Relaxed structures: Cmcm AgCuS(100) on P3121 Se(10-10)

2 cells of AgCuS(100) on 5 of Se(10-10), with [010] along [1-21-3]; the film is strained by +2.4% and −2.9% in the plane and +0.7% along its normal. The learned potential PET-MAD placed the film on the substrate, for up to three pairs of terminations. DFT then relaxed up to 6 Å on each side of the interface, with the rest of the substrate held and the rest of the film rigid, and the same atoms of each slab alone.

The interface (48 Ag, 48 Cu, 48 S and 90 Se atoms), relaxed in r2SCAN+rVV10:
234
Lattice="4.312 5.0312 0 -12.9359 10.0624 0 0 0 60.48" pbc="T T F"
Se -6.022 4.926 7.798
Se -1.71 4.926 7.798
Se 2.602 4.926 7.798
Se -10.334 9.957 7.798
Se -6.022 9.957 7.798
Se 1.185 1.598 8.577
Se -7.439 6.629 8.577
Se -3.127 6.629 8.577
Se 1.185 6.629 8.577
Se -7.439 11.66 8.577
Se -1.692 3.26 9.493
Se 2.619 3.26 9.493
Se -10.316 8.291 9.493
Se -6.005 8.291 9.493
Se -1.692 8.291 9.493
Se -3.856 5.018 11.677
Se 0.456 5.018 11.677
Se -12.48 10.05 11.677
Se -8.168 10.05 11.677
Se -3.856 10.05 11.677
Se -0.982 1.677 12.522
Se -5.294 6.708 12.522
Se -0.982 6.708 12.522
Se -9.606 11.739 12.522
Se -5.294 11.739 12.522
Se -3.821 3.354 13.373
Se 0.491 3.354 13.373
Se -8.133 8.385 13.373
Se -3.821 8.385 13.373
Se -8.133 13.417 13.373
Se -5.977 5.031 15.406
Se -1.665 5.031 15.406
Se 2.647 5.031 15.406
Se -10.289 10.062 15.406
Se -5.977 10.062 15.406
Se 1.174 1.677 16.256
Se -7.45 6.708 16.256
Se -3.138 6.708 16.256
Se 1.174 6.708 16.256
Se -7.45 11.739 16.256
Se -1.665 3.354 17.107
Se 2.647 3.354 17.107
Se -10.289 8.385 17.107
Se -5.977 8.385 17.107
Se -1.665 8.385 17.107
Se -3.821 5.031 19.14
Se 0.491 5.031 19.14
Se -12.445 10.062 19.14
Se -8.133 10.062 19.14
Se -3.821 10.062 19.14
Se -0.982 1.677 19.991
Se -5.294 6.708 19.991
Se -0.982 6.708 19.991
Se -9.606 11.739 19.991
Se -5.294 11.739 19.991
Se -3.821 3.354 20.841
Se 0.491 3.354 20.841
Se -8.133 8.385 20.841
Se -3.821 8.385 20.841
Se -8.133 13.417 20.841
Se -5.977 5.031 22.874
Se -1.665 5.031 22.874
Se 2.647 5.031 22.874
Se -10.289 10.062 22.874
Se -5.977 10.062 22.874
Se 1.183 1.693 23.692
Se -7.461 6.683 23.757
Se -3.117 6.717 23.774
Se 1.223 6.72 23.789
Se -7.449 11.723 23.756
Se -1.597 3.381 24.588
Se 2.651 3.361 24.576
Se -10.287 8.374 24.58
Se -6.016 8.384 24.58
Se -1.656 8.409 24.588
Se -12.343 10.142 26.463
Se -3.661 5.217 26.814
Se 0.606 5.186 26.77
Se -8.307 10.064 26.822
Se -4.226 9.935 27.049
Se -0.832 1.763 27.289
Se -5.513 6.443 27.529
Se -9.694 11.86 27.455
Se -0.625 6.9 27.596
Se -5.62 11.697 27.559
Se -8.139 13.517 28.221
Se -3.332 3.556 28.525
Se 0.496 3.295 28.572
Se -8.487 8.475 28.636
Se -4.621 8.243 28.831
S 2.822 5.851 30.529
S -7.61 5.922 30.575
S -1.994 6.281 30.64
Cu -6.322 7.765 30.628
Cu -9.244 9.508 30.623
Ag -5.739 11.251 30.575
S -8.156 11.451 30.643
Cu -3.358 4.521 30.665
Ag 0.403 5.942 30.667
Cu -0.14 2.538 30.793
Ag -2.509 8.677 30.804
Ag -9.15 13.688 30.962
S -10.525 9.089 32.425
Ag -4.273 6.523 32.504
Ag -10.725 11.598 32.51
S 0.717 3.51 32.562
S -4.308 3.923 32.577
Cu 2.322 5.194 32.604
Cu -1.311 7.048 32.619
S -5.637 8.614 32.567
Cu -4.016 10.248 32.575
Cu -7.538 12.239 32.633
Ag -1.948 2.989 32.689
Ag -8.217 8.032 32.709
Ag -9.259 13.454 34.434
Cu 0.282 2.549 34.519
Cu -3.369 4.565 34.483
Ag 0.734 6.35 34.549
Cu -6.098 7.575 34.477
Ag -2.935 8.344 34.512
Cu -9.774 9.594 34.479
Ag -5.649 11.431 34.519
S 3.188 5.795 34.564
S -1.764 6.162 34.607
S -3.212 10.823 34.585
S -8.163 11.257 34.551
S 0.899 3.392 36.503
Ag -1.553 3.599 36.499
S -4.005 3.816 36.502
Cu 2.393 5.096 36.502
Ag -4.781 6.121 36.502
Cu -1.182 7.14 36.502
S -5.569 8.424 36.503
Ag -8.021 8.63 36.499
S -10.473 8.847 36.502
Cu -4.074 10.127 36.502
Ag -11.249 11.152 36.502
Cu -7.65 12.171 36.502
Cu 0.238 2.58 38.482
Cu -3.338 4.624 38.482
S 3.055 5.908 38.482
Ag 0.602 6.115 38.479
S -1.849 6.331 38.482
Cu -6.23 7.611 38.482
Ag -2.625 8.637 38.481
Cu -9.806 9.655 38.482
S -3.413 10.939 38.482
Ag -5.865 11.146 38.479
S -8.317 11.363 38.482
Ag -9.093 13.668 38.481
S 0.899 3.392 40.462
Ag -1.553 3.599 40.459
S -4.005 3.816 40.462
Cu 2.393 5.096 40.462
Ag -4.781 6.121 40.461
Cu -1.182 7.14 40.462
S -5.569 8.424 40.462
Ag -8.021 8.63 40.459
S -10.473 8.847 40.462
Cu -4.074 10.127 40.462
Ag -11.249 11.152 40.461
Cu -7.65 12.171 40.462
Cu 0.238 2.58 42.442
Cu -3.338 4.624 42.442
S 3.055 5.908 42.442
Ag 0.602 6.115 42.439
S -1.849 6.331 42.442
Cu -6.23 7.611 42.442
Ag -2.625 8.637 42.441
Cu -9.806 9.655 42.442
S -3.413 10.939 42.442
Ag -5.865 11.146 42.439
S -8.317 11.363 42.442
Ag -9.093 13.668 42.441
S 0.899 3.392 44.422
Ag -1.553 3.599 44.418
S -4.005 3.816 44.422
Cu 2.393 5.096 44.421
Ag -4.781 6.121 44.421
Cu -1.182 7.14 44.422
S -5.569 8.424 44.422
Ag -8.021 8.63 44.418
S -10.473 8.847 44.422
Cu -4.074 10.127 44.421
Ag -11.249 11.152 44.421
Cu -7.65 12.171 44.422
Cu 0.238 2.58 46.401
Cu -3.338 4.624 46.401
S 3.055 5.908 46.402
Ag 0.602 6.115 46.398
S -1.849 6.331 46.401
Cu -6.23 7.611 46.401
Ag -2.625 8.637 46.401
Cu -9.806 9.655 46.401
S -3.413 10.939 46.402
Ag -5.865 11.146 46.398
S -8.317 11.363 46.401
Ag -9.093 13.668 46.401
S 1.046 3.299 48.339
S -5.422 8.331 48.339
S -3.891 3.708 48.35
Cu 2.403 5.139 48.4
Cu -1.218 7.123 48.391
S -10.359 8.739 48.35
Cu -4.065 10.17 48.4
Cu -7.686 12.154 48.391
Ag -1.433 3.566 48.536
Ag -4.694 6.015 48.528
Ag -7.901 8.597 48.536
Ag -11.162 11.046 48.528
Ag 0.197 5.479 50.079
Ag -2.06 9.171 50.119
Ag -6.271 10.51 50.079
Ag -8.528 14.202 50.119
S -1.371 1.091 50.33
S -7.839 6.122 50.33
S -2.092 6.495 50.352
S -8.56 11.527 50.352
Cu 0.549 2.72 50.462
Cu -3.468 4.323 50.465
Cu -5.919 7.751 50.462
Cu -9.936 9.354 50.465
Cu 2.113 4.609 51.607
Cu -0.695 7.519 51.629
Cu -4.355 9.64 51.607
Cu -7.163 12.55 51.629
Ag -1.383 3.657 52.114
Ag -7.851 8.688 52.114
Ag -4.74 5.982 52.188
Ag -11.208 11.014 52.188
S 0.937 3.168 52.658
S -3.73 3.85 52.67
S -5.531 8.199 52.658
S -10.198 8.881 52.67

The strained slab of Cmcm AgCuS(100) alone (48 Ag, 48 Cu and 48 S atoms), relaxed in r2SCAN+rVV10:
144
Lattice="4.312 5.0312 0 -12.9359 10.0624 0 0 0 35.84" pbc="T T F"
S 3.071 5.663 6.711
S -1.593 6.343 6.71
S -3.398 10.691 6.709
S -8.062 11.376 6.709
Ag -2.636 8.464 7.19
Ag -9.101 13.499 7.191
Ag 0.758 6.176 7.265
Ag -5.711 11.205 7.268
Cu -9.343 10.027 7.749
Cu -0.076 2.073 7.76
Cu -2.873 4.993 7.751
Cu -6.545 7.101 7.757
Cu 2.668 5.212 8.9
Cu -1.33 6.845 8.902
Cu -3.796 10.246 8.899
Cu -7.8 11.874 8.901
S 0.739 3.592 9.037
S -4.287 3.983 9.026
S -5.731 8.622 9.035
S -10.754 9.015 9.026
Ag -4.225 6.654 9.232
Ag -10.693 11.687 9.236
Ag -2.002 2.927 9.266
Ag -8.466 7.963 9.262
Ag 0.686 6.046 10.842
Ag -5.78 11.081 10.837
Ag -2.581 8.524 10.857
Ag -9.043 13.557 10.855
Cu 0.234 2.619 10.973
Cu -3.402 4.593 10.981
S 3.163 5.809 11.016
S -1.768 6.222 11.01
Cu -6.233 7.65 10.972
Cu -9.869 9.624 10.981
S -3.305 10.84 11.016
S -8.235 11.253 11.01
S 0.888 3.366 12.97
Ag -1.565 3.573 12.967
S -4.016 3.79 12.97
Cu 2.382 5.07 12.97
Ag -4.793 6.095 12.969
Cu -1.193 7.114 12.97
S -5.58 8.398 12.97
Ag -8.033 8.605 12.967
S -10.484 8.821 12.97
Cu -4.086 10.101 12.97
Ag -11.261 11.127 12.969
Cu -7.661 12.145 12.97
Cu 0.226 2.554 14.95
Cu -3.349 4.598 14.95
S 3.044 5.882 14.95
Ag 0.591 6.089 14.947
S -1.86 6.305 14.95
Cu -6.242 7.585 14.95
Ag -2.636 8.611 14.949
Cu -9.817 9.629 14.95
S -3.424 10.913 14.95
Ag -5.877 11.12 14.947
S -8.328 11.337 14.95
Ag -9.104 13.642 14.949
S 0.888 3.366 16.93
Ag -1.565 3.573 16.926
S -4.016 3.79 16.93
Cu 2.382 5.07 16.929
Ag -4.793 6.095 16.929
Cu -1.193 7.114 16.93
S -5.58 8.398 16.93
Ag -8.033 8.605 16.926
S -10.484 8.821 16.93
Cu -4.086 10.101 16.929
Ag -11.261 11.127 16.929
Cu -7.661 12.145 16.93
Cu 0.226 2.554 18.909
Cu -3.349 4.598 18.909
S 3.044 5.882 18.91
Ag 0.591 6.089 18.906
S -1.86 6.305 18.909
Cu -6.242 7.585 18.909
Ag -2.636 8.611 18.909
Cu -9.817 9.629 18.909
S -3.424 10.913 18.91
Ag -5.877 11.12 18.906
S -8.328 11.337 18.909
Ag -9.104 13.642 18.909
S 0.888 3.366 20.889
Ag -1.565 3.573 20.886
S -4.016 3.79 20.889
Cu 2.382 5.07 20.889
Ag -4.793 6.095 20.888
Cu -1.193 7.114 20.889
S -5.58 8.398 20.889
Ag -8.033 8.605 20.886
S -10.484 8.821 20.889
Cu -4.086 10.101 20.889
Ag -11.261 11.127 20.888
Cu -7.661 12.145 20.889
Cu 0.226 2.554 22.869
Cu -3.349 4.598 22.869
S 3.044 5.882 22.869
Ag 0.591 6.089 22.866
S -1.86 6.305 22.869
Cu -6.242 7.585 22.869
Ag -2.636 8.611 22.868
Cu -9.817 9.629 22.869
S -3.424 10.913 22.869
Ag -5.877 11.12 22.866
S -8.328 11.337 22.869
Ag -9.104 13.642 22.868
S 1.035 3.273 24.807
S -3.902 3.682 24.818
S -5.433 8.305 24.807
S -10.37 8.713 24.818
Cu 2.392 5.113 24.868
Cu -1.229 7.097 24.859
Cu -4.076 10.145 24.868
Cu -7.697 12.128 24.859
Ag -1.444 3.54 25.003
Ag -4.705 5.989 24.996
Ag -7.912 8.571 25.003
Ag -11.173 11.02 24.996
Ag 0.186 5.453 26.546
Ag -6.282 10.484 26.546
Ag -2.071 9.145 26.587
Ag -8.539 14.177 26.587
S 2.93 6.096 26.797
S -2.104 6.469 26.819
S -3.538 11.127 26.797
S -8.572 11.501 26.819
Cu 0.538 2.694 26.93
Cu -3.479 4.297 26.932
Cu -5.93 7.725 26.93
Cu -9.947 9.328 26.932
Cu 2.102 4.583 28.075
Cu -0.706 7.493 28.096
Cu -4.366 9.614 28.075
Cu -7.174 12.524 28.096
Ag -1.394 3.631 28.582
Ag -7.862 8.662 28.582
Ag -4.751 5.957 28.655
Ag -11.219 10.988 28.655
S 0.926 3.142 29.126
S -3.741 3.824 29.138
S -5.542 8.174 29.126
S -10.209 8.855 29.138
